Relaxed structures from a DFT study of interstitial H at the Ga core of the 90° Shockley partial in GaAs (F-43m)

They can include metastable forms and reference structures, such as a clean host or a free molecule. Learned potentials proposed many of the starting structures, and made any amorphous part.

The defect in the dipole's cell (As288Ga288H, charge +3), relaxed in r2SCAN:
577
Lattice="19.6274 -19.6999 0.0151 21.968 19.6999 -0.0305 0 0 16.0337" pbc="T T T"
As 20.417 -16.826 0.023
Ga 22.699 -15.988 0.028
As 15.675 -13.536 0.018
As 22.608 -13.534 0.018
Ga 17.994 -12.715 0.016
Ga 24.883 -12.667 0.014
As 10.976 -10.261 0.028
As 17.964 -10.254 0.006
As 24.867 -10.226 0.005
Ga 13.308 -9.433 0.005
Ga 20.281 -9.436 0.005
As 27.193 -6.972 -0.001
Ga 29.5 -6.193 0.015
Ga 8.585 -6.136 0.026
As 36.228 -3.792 -0.01
As 8.49 -3.674 0.033
As 29.56 -3.738 0.008
Ga 3.8 -2.868 0.028
Ga 1.097 0.417 0.038
As 35.443 2.823 0.008
As 7.6 2.885 0.004
Ga 37.753 3.706 -0.004
As 30.598 6.102 0.033
As 16.714 6.204 -0.003
As 23.582 6.169 -0.008
Ga 32.935 6.948 0.004
Ga 19.014 7.006 -0.009
Ga 25.914 6.978 0
As 12.127 9.425 -0.013
As 19.023 9.446 -0.001
As 25.944 9.438 0
Ga 14.426 10.216 0.023
Ga 21.322 10.271 -0.007
Ga 28.269 10.253 0.015
As 21.278 12.723 -0.008
As 28.239 12.719 0.002
Ga 16.687 13.468 -0.01
Ga 23.581 13.544 -0.007
As 23.468 15.998 -0.014
Ga 18.85 16.8 -0.015
As 3.442 -0.417 0.105
Ga 7.835 0.405 0.095
Ga 14.255 0.67 0.125
Ga 30.586 3.618 0.085
As 14.402 12.65 0.067
Ga 31.872 -3.013 0.215
H 12.679 0.498 0.595
As 32.431 -0.625 0.726
Ga 11.249 0.645 1.562
As 34.724 -0.617 1.745
As 12.23 -3.581 1.871
As 28.787 -0.472 1.942
Ga 24.346 0.435 1.916
As 10.938 3.021 1.926
As 16.977 -16.819 2.021
Ga 19.277 -15.985 2.028
As 19.161 -13.533 2.02
As 26.028 -13.497 2.002
Ga 14.466 -12.754 2.023
Ga 21.462 -12.71 2.019
As 14.462 -10.27 2.015
As 21.43 -10.256 2.009
As 28.293 -10.235 1.991
Ga 30.604 -9.493 1.999
Ga 9.812 -9.405 2.035
Ga 16.796 -9.449 2.012
Ga 23.728 -9.424 2.009
As 30.601 -7.071 2.005
As 16.841 -6.979 2.006
As 23.761 -6.973 2.001
As 9.821 -6.909 2.023
Ga 19.177 -6.163 2.001
Ga 26.064 -6.161 1.999
Ga 12.168 -6.078 1.954
As 5.017 -3.674 2.038
As 19.311 -3.7 1.995
As 26.16 -3.707 1.991
Ga 35.105 -3.035 2.01
Ga 21.65 -2.857 1.988
Ga 28.467 -2.928 2.008
Ga 14.669 -2.848 1.955
As 15.245 -0.428 2.021
As 21.995 -0.41 1.954
Ga 17.54 0.428 1.996
Ga 39.276 0.431 1.986
As 4.22 2.875 2.016
As 17.728 2.88 1.988
As 24.639 2.88 1.979
Ga 34.153 3.568 2.012
Ga 20.039 3.715 1.99
Ga 27.013 3.675 1.993
Ga 6.462 3.766 1.979
Ga 13.216 3.832 1.976
As 27.086 6.142 1.999
As 34.097 6.069 2
As 13.262 6.246 1.993
As 20.131 6.164 1.995
Ga 29.435 6.94 2.043
Ga 8.673 7.042 1.952
Ga 15.572 6.998 2.001
Ga 22.443 6.997 1.998
As 15.577 9.428 2.021
As 29.458 9.427 2.019
As 22.471 9.451 2
Ga 17.871 10.248 2.004
Ga 24.787 10.273 2.003
As 17.83 12.692 2.006
As 24.758 12.733 2
Ga 20.117 13.527 1.998
Ga 27.074 13.563 2.009
As 20.005 15.979 1.989
Ga 22.285 16.818 1.991
As 21.968 19.274 2.009
Ga 32.887 -6.297 2.113
Ga 7.33 -2.802 2.077
Ga 4.624 0.43 2.099
As 31.705 2.771 2.138
As 32.852 -3.869 2.239
As 7.011 -0.347 2.248
Ga 31.032 0.398 2.452
As 11.778 -0.386 3.728
Ga 11.155 -2.801 3.93
As 38.076 -0.431 3.924
Ga 27.646 0.41 3.898
Ga 35.691 0.414 3.884
Ga 14.075 0.458 3.946
As 14.303 2.9 3.948
As 20.433 -16.824 4.032
Ga 22.717 -15.988 4.037
As 15.67 -13.546 4.022
As 22.607 -13.539 4.025
Ga 17.991 -12.722 4.021
Ga 24.89 -12.708 4.018
As 10.976 -10.269 4.032
As 17.965 -10.262 4.015
As 24.854 -10.265 4.011
Ga 27.145 -9.46 4
Ga 13.298 -9.405 4.011
Ga 20.282 -9.442 4.013
As 20.322 -6.983 4.005
As 27.15 -7.031 4.003
As 13.32 -6.91 3.989
Ga 29.461 -6.327 4.009
Ga 22.635 -6.15 4.003
Ga 15.68 -6.142 4.003
Ga 8.666 -6.026 4.034
As 29.456 -3.914 3.997
As 36.236 -3.767 4.033
As 15.788 -3.67 3.995
As 22.757 -3.694 3.994
As 8.686 -3.51 4.041
Ga 3.787 -2.876 4.035
Ga 18.176 -2.87 3.997
Ga 25.073 -2.867 3.992
As 18.586 -0.427 4.007
As 25.345 -0.415 3.965
Ga 1.135 0.424 4.024
Ga 20.924 0.432 3.989
As 28.148 2.831 4.021
As 21.16 2.881 3.991
As 35.412 2.855 4.001
As 7.554 3.002 4.01
Ga 16.608 3.715 3.981
Ga 23.497 3.715 3.988
Ga 37.749 3.696 3.987
Ga 9.804 3.867 3.96
As 16.684 6.158 4.001
As 23.596 6.173 3.996
As 9.826 6.279 3.95
Ga 32.937 6.935 4.013
Ga 12.123 7.04 3.992
Ga 18.99 6.978 3.997
Ga 25.929 6.992 4.001
As 19.012 9.424 4.003
As 12.124 9.459 4.004
As 25.967 9.46 4.003
Ga 14.435 10.206 4.033
Ga 21.312 10.259 4.004
Ga 28.299 10.295 4.014
As 21.273 12.712 4.002
As 28.301 12.781 4.006
Ga 16.688 13.486 4.018
Ga 23.574 13.536 4.002
As 23.459 15.99 3.997
Ga 18.851 16.819 3.986
As 3.465 -0.419 4.068
Ga 30.57 3.61 4.134
As 30.593 6.096 4.076
As 14.42 12.63 4.077
Ga 31.666 -3.041 4.242
Ga 8.045 0.617 4.328
As 31.151 -0.637 4.77
Ga 10.307 0.69 5.34
As 28.849 -0.621 5.757
As 34.776 -0.482 5.93
Ga 39.248 0.42 5.939
As 10.919 2.988 5.921
Ga 13.195 3.769 5.913
As 16.956 -16.826 6.025
Ga 19.265 -15.996 6.032
As 19.153 -13.541 6.029
As 26.031 -13.489 6.036
Ga 14.503 -12.71 6.026
Ga 21.456 -12.719 6.028
As 21.423 -10.265 6.02
As 14.479 -10.24 6.012
As 28.297 -10.235 6.005
Ga 30.602 -9.474 6.028
Ga 9.813 -9.408 6.037
Ga 16.809 -9.434 6.016
Ga 23.721 -9.437 6.013
As 16.849 -6.97 6.003
As 23.749 -6.989 6.009
As 30.599 -7.048 6.036
As 9.824 -6.911 6.036
Ga 19.183 -6.16 6.007
Ga 26.052 -6.194 6.008
Ga 12.167 -6.08 6.014
As 5.007 -3.697 6.029
As 19.316 -3.701 5.997
As 26.122 -3.75 6.004
As 12.22 -3.579 6.019
Ga 28.423 -3.024 5.982
Ga 14.642 -2.88 6.026
Ga 21.655 -2.86 5.999
Ga 35.078 -2.944 6.019
Ga 7.315 -2.827 6.035
As 15.078 -0.426 5.98
As 21.988 -0.413 6.005
Ga 17.463 0.431 5.992
Ga 24.311 0.446 5.991
As 4.225 2.884 6.033
As 17.702 2.877 5.992
As 24.62 2.889 6.002
Ga 20.031 3.708 5.994
Ga 26.979 3.703 5.998
Ga 34.232 3.686 6.042
Ga 6.474 3.776 6.032
As 34.15 6.148 6.016
As 13.252 6.197 5.982
As 20.124 6.159 6.001
As 27.075 6.163 6.013
Ga 8.683 7.037 5.972
Ga 15.556 6.982 6.002
Ga 22.441 6.988 6
As 15.572 9.414 6.034
As 22.469 9.442 6.005
As 29.453 9.448 6.027
Ga 17.87 10.23 6.007
Ga 24.786 10.262 6.007
As 17.839 12.672 6.01
As 24.754 12.721 6.004
Ga 20.117 13.532 6.004
Ga 27.069 13.546 6.006
As 20.007 15.988 5.994
Ga 22.288 16.827 5.999
As 21.976 19.285 5.984
Ga 32.896 -6.286 6.091
Ga 4.502 0.43 6.104
Ga 29.42 6.97 6.052
As 32.864 -3.855 6.172
As 6.812 -0.405 6.166
As 31.905 2.822 6.153
Ga 32.55 0.441 6.461
As 10.442 -0.336 7.725
As 25.51 -0.417 7.929
Ga 27.906 0.421 7.892
Ga 35.929 0.389 7.886
Ga 9.82 3.833 7.924
As 20.427 -16.823 8.039
Ga 22.711 -15.987 8.045
As 15.674 -13.535 8.034
As 22.612 -13.533 8.033
Ga 17.993 -12.713 8.034
Ga 24.887 -12.667 8.027
As 10.975 -10.261 8.044
As 17.963 -10.253 8.025
As 24.869 -10.227 8.02
Ga 13.307 -9.432 8.021
Ga 20.281 -9.437 8.023
Ga 27.168 -9.418 8.009
As 13.346 -6.953 7.999
As 20.32 -6.977 8.016
As 27.194 -6.976 8.014
Ga 15.696 -6.167 8.013
Ga 22.637 -6.151 8.014
Ga 29.5 -6.194 8.032
Ga 8.604 -6.117 8.042
As 36.227 -3.794 8.006
As 15.83 -3.701 8.002
As 22.762 -3.69 8.007
As 29.56 -3.739 8.025
As 8.527 -3.645 8.049
Ga 3.811 -2.865 8.044
Ga 18.194 -2.879 8.004
Ga 25.083 -2.857 8.003
Ga 10.849 -2.793 7.962
As 18.534 -0.429 7.997
As 38.225 -0.438 7.974
Ga 20.867 0.431 7.992
Ga 14.418 0.663 7.996
As 35.442 2.823 8.024
As 7.611 2.899 8.021
As 21.143 2.877 8.001
As 28.185 2.859 7.979
As 14.284 3.037 7.981
Ga 23.481 3.719 8.003
Ga 37.752 3.708 8.012
Ga 16.64 3.758 7.997
As 30.598 6.103 8.05
As 9.825 6.249 7.973
As 16.691 6.187 8.01
As 23.582 6.171 8.01
Ga 32.935 6.949 8.021
Ga 12.126 7 7.989
Ga 19.001 6.992 8.007
Ga 25.916 6.983 8.018
As 12.13 9.423 8.004
As 19.016 9.436 8.015
As 25.949 9.444 8.017
Ga 14.427 10.215 8.039
Ga 21.318 10.266 8.01
Ga 28.276 10.264 8.032
As 21.279 12.72 8.009
As 28.254 12.734 8.019
Ga 16.687 13.467 8.007
Ga 23.583 13.544 8.009
As 23.476 16 8.003
Ga 18.848 16.799 8.001
As 3.46 -0.414 8.121
Ga 1.107 0.42 8.053
Ga 7.991 0.443 8.123
Ga 30.587 3.618 8.102
As 14.401 12.649 8.083
Ga 31.871 -3.014 8.232
As 32.43 -0.626 8.743
As 34.722 -0.618 9.762
Ga 11.046 0.677 9.813
As 12.217 -3.607 9.908
Ga 24.34 0.434 9.936
As 16.978 -16.818 10.035
Ga 19.278 -15.984 10.042
As 19.162 -13.532 10.035
As 26.031 -13.491 10.018
Ga 14.466 -12.753 10.039
Ga 21.463 -12.71 10.034
As 14.461 -10.269 10.032
As 21.431 -10.256 10.026
As 28.295 -10.235 10.009
Ga 30.606 -9.495 10.016
Ga 16.795 -9.447 10.032
Ga 23.73 -9.426 10.025
As 30.601 -7.073 10.022
As 16.838 -6.976 10.029
As 23.763 -6.976 10.018
As 9.816 -6.914 10.044
Ga 19.175 -6.163 10.02
Ga 26.066 -6.164 10.015
Ga 12.163 -6.099 9.979
As 19.306 -3.699 10.017
As 26.163 -3.71 10.008
Ga 35.105 -3.036 10.026
Ga 14.636 -2.881 9.973
Ga 21.647 -2.86 10.007
Ga 28.468 -2.929 10.025
As 28.791 -0.473 9.96
As 15.081 -0.426 10.022
As 21.983 -0.412 9.98
Ga 17.455 0.432 9.995
Ga 39.271 0.431 9.995
As 4.231 2.878 10.033
As 17.697 2.877 10.003
As 24.637 2.878 9.995
As 10.886 3.061 9.98
Ga 34.153 3.568 10.029
Ga 20.024 3.71 10.002
Ga 27.013 3.673 10.01
Ga 6.471 3.775 10.007
Ga 13.198 3.803 10.033
As 27.085 6.141 10.016
As 34.097 6.069 10.017
As 13.25 6.223 10.01
As 20.121 6.16 10.011
Ga 8.676 7.042 9.975
Ga 15.561 6.985 10.022
Ga 22.437 6.995 10.013
As 15.571 9.417 10.038
As 29.456 9.426 10.036
As 22.47 9.45 10.016
Ga 17.866 10.241 10.021
Ga 24.787 10.275 10.019
As 17.828 12.686 10.022
As 24.762 12.736 10.016
Ga 20.114 13.523 10.014
Ga 27.08 13.57 10.024
As 20.004 15.976 10.004
Ga 22.283 16.816 10.004
As 21.96 19.272 10.012
Ga 9.809 -9.409 10.053
Ga 32.887 -6.297 10.13
As 5.03 -3.665 10.054
Ga 7.347 -2.79 10.088
Ga 4.659 0.436 10.102
Ga 29.434 6.938 10.06
As 7.072 -0.327 10.247
As 31.706 2.771 10.155
As 32.852 -3.87 10.256
Ga 31.034 0.397 10.47
As 11.735 -0.415 11.862
As 38.077 -0.431 11.938
Ga 27.648 0.409 11.914
Ga 35.692 0.413 11.9
As 20.431 -16.823 12.044
As 15.671 -13.547 12.038
As 22.606 -13.539 12.04
Ga 17.991 -12.722 12.037
Ga 24.889 -12.708 12.037
As 10.976 -10.271 12.05
As 17.965 -10.263 12.031
As 24.855 -10.265 12.028
Ga 27.145 -9.46 12.018
Ga 13.299 -9.409 12.031
Ga 20.282 -9.443 12.029
As 20.323 -6.984 12.021
As 27.151 -7.032 12.02
As 13.318 -6.915 12.014
Ga 29.462 -6.328 12.025
Ga 22.636 -6.153 12.019
Ga 15.673 -6.133 12.024
As 29.457 -3.915 12.014
As 36.236 -3.768 12.049
As 15.771 -3.655 12.02
As 22.758 -3.697 12.009
Ga 3.782 -2.876 12.045
Ga 18.159 -2.865 12.012
Ga 25.073 -2.869 12.007
Ga 11.128 -2.841 11.968
As 3.45 -0.42 12.047
As 18.506 -0.416 12.02
As 25.347 -0.418 11.979
Ga 1.124 0.424 12.02
Ga 20.873 0.43 11.994
Ga 14.026 0.472 12.034
As 28.148 2.83 12.037
As 14.292 2.902 11.998
As 21.148 2.877 12.002
As 35.413 2.855 12.017
As 7.543 3.01 12.044
Ga 16.604 3.714 12.013
Ga 23.489 3.711 12
Ga 37.749 3.696 12.002
Ga 9.785 3.888 12.04
As 16.678 6.155 12.023
As 23.591 6.169 12.011
As 9.82 6.293 11.985
Ga 32.937 6.934 12.03
Ga 12.124 7.033 12.017
Ga 18.986 6.975 12.016
Ga 25.925 6.988 12.016
As 19.009 9.421 12.02
As 12.125 9.453 12.021
As 25.964 9.457 12.019
Ga 21.31 10.257 12.02
Ga 28.295 10.29 12.031
As 21.271 12.71 12.018
As 28.295 12.776 12.024
Ga 16.687 13.484 12.034
Ga 23.572 13.534 12.017
As 23.456 15.988 12.01
Ga 18.851 16.818 12
Ga 22.715 -15.987 12.052
Ga 8.658 -6.035 12.057
As 8.667 -3.52 12.067
As 30.592 6.094 12.092
Ga 14.435 10.204 12.051
As 14.42 12.628 12.093
Ga 30.57 3.609 12.15
Ga 31.667 -3.042 12.259
Ga 8.048 0.629 12.366
As 31.154 -0.638 12.787
Ga 10.261 0.649 13.477
As 28.85 -0.621 13.773
As 34.78 -0.481 13.948
As 16.954 -16.827 14.04
Ga 19.263 -15.997 14.046
As 19.153 -13.543 14.045
Ga 14.504 -12.712 14.043
Ga 21.455 -12.72 14.045
As 21.423 -10.266 14.036
As 14.48 -10.243 14.031
As 28.293 -10.229 14.027
Ga 30.601 -9.474 14.045
Ga 16.809 -9.433 14.031
Ga 23.721 -9.438 14.03
As 16.848 -6.968 14.018
As 23.749 -6.989 14.025
Ga 19.182 -6.157 14.021
Ga 26.052 -6.193 14.024
Ga 12.163 -6.085 14.039
As 4.987 -3.707 14.045
As 19.311 -3.697 14.007
As 26.123 -3.75 14.02
As 12.214 -3.585 14.049
Ga 28.424 -3.024 13.999
Ga 21.65 -2.86 14.011
Ga 35.079 -2.944 14.036
As 21.972 -0.412 14.001
Ga 17.394 0.428 14.033
Ga 24.3 0.445 13.996
Ga 39.25 0.419 13.953
As 17.706 2.872 14.014
As 24.615 2.887 14.014
As 10.923 2.962 13.964
Ga 20.03 3.703 14.009
Ga 26.976 3.701 14.012
Ga 13.203 3.763 13.988
As 34.151 6.147 14.033
As 13.251 6.194 14.008
As 20.123 6.156 14.018
As 27.073 6.16 14.028
Ga 8.674 7.045 14.004
Ga 15.556 6.979 14.03
Ga 22.439 6.984 14.016
As 22.466 9.439 14.022
As 29.45 9.444 14.044
Ga 17.87 10.23 14.026
Ga 24.782 10.257 14.023
As 17.838 12.672 14.026
As 24.746 12.715 14.02
Ga 20.117 13.533 14.02
Ga 27.059 13.538 14.023
As 20.006 15.989 14.01
Ga 22.287 16.827 14.013
As 21.98 19.286 13.993
As 26.024 -13.489 14.057
Ga 9.811 -9.412 14.054
As 30.6 -7.048 14.052
As 9.818 -6.917 14.056
Ga 32.896 -6.286 14.107
Ga 7.285 -2.825 14.055
Ga 14.632 -2.839 14.054
As 6.723 -0.412 14.137
As 15.011 -0.383 14.087
Ga 4.443 0.422 14.094
As 4.208 2.881 14.05
Ga 34.233 3.685 14.059
Ga 6.456 3.775 14.065
Ga 29.418 6.966 14.068
As 15.572 9.413 14.052
As 32.866 -3.855 14.188
As 31.906 2.822 14.17
Ga 32.552 0.441 14.478
As 10.13 -0.411 15.739
As 25.505 -0.415 15.936
Ga 27.902 0.422 15.905
Ga 35.934 0.389 15.905
Ga 27.164 -9.413 16.029
As 13.349 -6.955 16.018
As 20.32 -6.976 16.03
Ga 15.698 -6.161 16.027
Ga 22.636 -6.149 16.029
As 15.833 -3.696 16.012
As 22.761 -3.688 16.019
Ga 18.196 -2.873 16.017
Ga 25.082 -2.855 16.017
Ga 10.8 -2.811 15.965
As 18.55 -0.427 16
As 38.232 -0.437 15.993
Ga 20.872 0.432 15.997
As 21.147 2.878 16.016
As 28.183 2.86 15.994
As 14.364 3.059 16.011
Ga 23.482 3.717 16.018
Ga 9.819 3.815 15.957
Ga 16.672 3.78 16.02
As 9.82 6.237 15.991
Ga 12.12 7.002 16.01
